Relaxed structures: Ia-3 Lu2O3(110) on Ama2 Sr2SnS4(100)

2 cells of Lu2O3(110) on 4 of Sr2SnS4(100), with [001] along [010]; the film is strained by +0.9% and +0.5% in the plane and −0.5% along its normal. The learned potential PET-MAD placed the film on the substrate, for up to three pairs of terminations. DFT then relaxed up to 6 Å on each side of the interface, with the rest of the substrate held and the rest of the film rigid, and the same atoms of each slab alone.

The strained slab of Ia-3 Lu2O3(110) alone (80 Lu and 120 O atoms), relaxed in r2SCAN+rVV10:
200
Lattice="-8.4424 5.9473 0 -8.3791 -11.8945 0 0 0 30.24" pbc="T T F"
O -11.663 -9.209 6.836
O -11.695 -0.288 6.836
O -9.793 -6.351 6.906
O -9.825 2.57 6.906
O -14.326 -7.683 7.125
Lu -7.733 -5.878 7.057
O -5.915 -4.71 7.125
O -13.277 -3.594 7.08
O -4.866 -0.621 7.08
Lu -7.765 3.043 7.057
Lu -9.692 -8.556 7.231
Lu -9.724 0.365 7.231
Lu -13.87 -5.581 7.263
Lu -5.46 -2.607 7.263
O -9.433 -10.687 7.426
Lu -11.604 -2.323 7.413
O -9.464 -1.767 7.427
Lu -3.193 0.651 7.413
O -7.539 -7.865 7.46
O -7.57 1.056 7.46
Lu -12.716 -8.373 8.502
Lu -4.305 -5.399 8.502
O -15.171 -4.96 8.72
O -6.76 -1.987 8.72
O -12.601 -6.128 8.786
O -8.335 -4.957 8.791
O -4.19 -3.154 8.786
Lu -14.602 -2.825 8.802
Lu -6.191 0.148 8.802
O -8.367 3.964 8.791
Lu -10.433 -5.774 8.883
Lu -2.022 -2.8 8.883
O -10.826 -3.65 9.022
O -12.803 -1.578 9.031
O -2.416 -0.676 9.022
O -4.392 1.396 9.031
O -10.552 -8.023 9.076
Lu -8.775 -2.8 9.125
Lu -0.364 0.174 9.125
O -10.583 0.898 9.077
O -13.811 -8.06 10.441
O -7.416 -7.799 10.366
O -5.4 -5.086 10.441
O -7.448 1.122 10.366
Lu -14.005 -5.812 10.49
Lu -5.594 -2.838 10.49
O -9.764 -10.498 10.627
O -9.796 -1.578 10.627
Lu -7.528 -5.607 10.72
Lu -11.759 -2.624 10.708
Lu -3.349 0.35 10.708
Lu -7.559 3.314 10.72
O -13.714 -3.662 10.762
O -5.303 -0.689 10.762
Lu -9.478 -8.367 10.934
O -9.668 -6.122 10.938
Lu -9.51 0.554 10.934
O -9.699 2.798 10.938
O -16.031 -6.371 11.02
O -7.62 -3.397 11.02
Lu -6.334 -8.372 12.255
O -12.966 -6.118 12.333
O -10.684 -3.666 12.322
O -4.555 -3.145 12.333
O -2.273 -0.693 12.322
Lu -6.365 0.549 12.255
O -12.662 -1.593 12.417
O -4.251 1.381 12.417
Lu -8.839 -11.349 12.49
Lu -13.058 -8.382 12.495
Lu -4.647 -5.408 12.495
Lu -8.871 -2.428 12.49
O -10.916 -8.07 12.57
O -10.948 0.851 12.57
O -8.283 -9.223 12.659
O -6.758 -6.255 12.65
Lu -10.826 -5.802 12.728
Lu -2.415 -2.828 12.728
O -8.314 -0.302 12.659
O -6.79 2.666 12.65
O -15.957 -6.254 13.976
O -7.547 -3.28 13.976
O -14.096 -3.423 14.056
Lu -11.893 -2.835 14.054
O -5.685 -0.449 14.056
Lu -3.482 0.139 14.054
O -9.305 -6.383 14.207
O -9.336 2.538 14.207
Lu -9.627 -8.577 14.292
Lu -13.853 -5.603 14.292
Lu -5.442 -2.63 14.292
Lu -9.659 0.344 14.292
O -9.958 -10.769 14.379
O -9.99 -1.848 14.379
O -13.607 -7.784 14.53
Lu -7.401 -5.4 14.532
O -5.196 -4.811 14.53
Lu -7.433 3.521 14.532
O -11.748 -4.958 14.61
O -3.337 -1.985 14.61
Lu -8.434 -11.353 15.855
O -10.973 -7.933 15.925
Lu -8.466 -2.433 15.855
O -12.532 -1.977 15.935
O -11.005 0.988 15.925
O -4.121 0.997 15.935
O -8.34 -9.086 16.014
O -8.371 -0.166 16.014
Lu -6.201 -8.774 16.092
Lu -10.419 -5.806 16.095
Lu -2.008 -2.832 16.095
Lu -6.232 0.147 16.092
O -6.632 -6.643 16.169
O -6.663 2.278 16.169
Lu -4.514 -5.807 16.33
O -14.739 -5.09 16.254
O -8.607 -4.567 16.264
O -6.329 -2.116 16.254
Lu -4.545 3.114 16.33
O -8.638 4.354 16.264
O -11.664 -4.821 17.574
O -3.253 -1.847 17.574
O -9.576 -11.031 17.664
Lu -9.766 -8.773 17.656
O -9.607 -2.11 17.664
Lu -9.797 0.148 17.656
O -13.977 -7.541 17.806
O -5.566 -4.567 17.806
Lu -7.535 -5.603 17.895
Lu -11.753 -2.63 17.894
Lu -3.343 0.343 17.894
Lu -7.567 3.318 17.895
O -9.504 -6.64 17.984
O -9.536 2.281 17.984
Lu -13.711 -5.406 18.131
O -13.898 -3.147 18.126
Lu -5.301 -2.432 18.131
O -5.487 -0.174 18.126
O -11.815 -9.361 18.215
O -11.846 -0.44 18.215
O -8.721 -9.078 19.541
O -6.451 -6.66 19.525
Lu -10.571 -5.388 19.481
Lu -2.161 -2.414 19.481
O -8.753 -0.157 19.541
O -6.483 2.26 19.525
O -8.433 -4.555 19.629
O -8.464 4.366 19.629
Lu -8.843 -11.353 19.696
Lu -13.048 -8.365 19.713
Lu -4.637 -5.391 19.713
Lu -8.875 -2.432 19.696
O -15.133 -5.099 19.785
O -6.722 -2.126 19.785
Lu -6.598 -8.798 19.921
O -12.527 -6.24 19.878
O -11.004 -3.259 19.907
O -4.116 -3.267 19.878
O -2.593 -0.285 19.907
Lu -6.629 0.123 19.921
O -11.672 -9.2 21.218
O -9.822 -6.412 21.228
O -11.703 -0.279 21.218
O -9.854 2.509 21.228
Lu -7.629 -5.797 21.284
Lu -7.661 3.124 21.284
O -13.533 -3.429 21.472
O -5.123 -0.456 21.472
Lu -9.584 -8.584 21.582
O -14.132 -7.835 21.6
O -5.722 -4.861 21.6
Lu -9.615 0.337 21.582
Lu -13.873 -5.662 21.66
Lu -5.462 -2.688 21.66
O -9.344 -10.79 21.752
O -9.375 -1.869 21.752
O -7.485 -7.924 21.889
Lu -11.611 -2.447 21.907
Lu -3.201 0.527 21.907
O -7.517 0.997 21.889
Lu -12.488 -8.375 23.034
Lu -4.077 -5.402 23.034
O -12.438 -6.199 23.079
O -8.28 -4.944 23.127
O -4.027 -3.225 23.079
O -8.312 3.977 23.127
Lu -10.38 -5.827 23.206
Lu -14.581 -2.838 23.191
Lu -6.17 0.136 23.191
Lu -10.411 3.094 23.206
O -15.229 -4.859 23.298
O -6.819 -1.885 23.298
O -10.705 -3.662 23.39
Lu -8.684 -2.958 23.4
O -2.294 -0.688 23.39
Lu -0.274 0.016 23.4
O -10.393 -8.024 23.485
O -13.006 -1.495 23.469
O -10.425 0.897 23.485
O -4.596 1.479 23.469
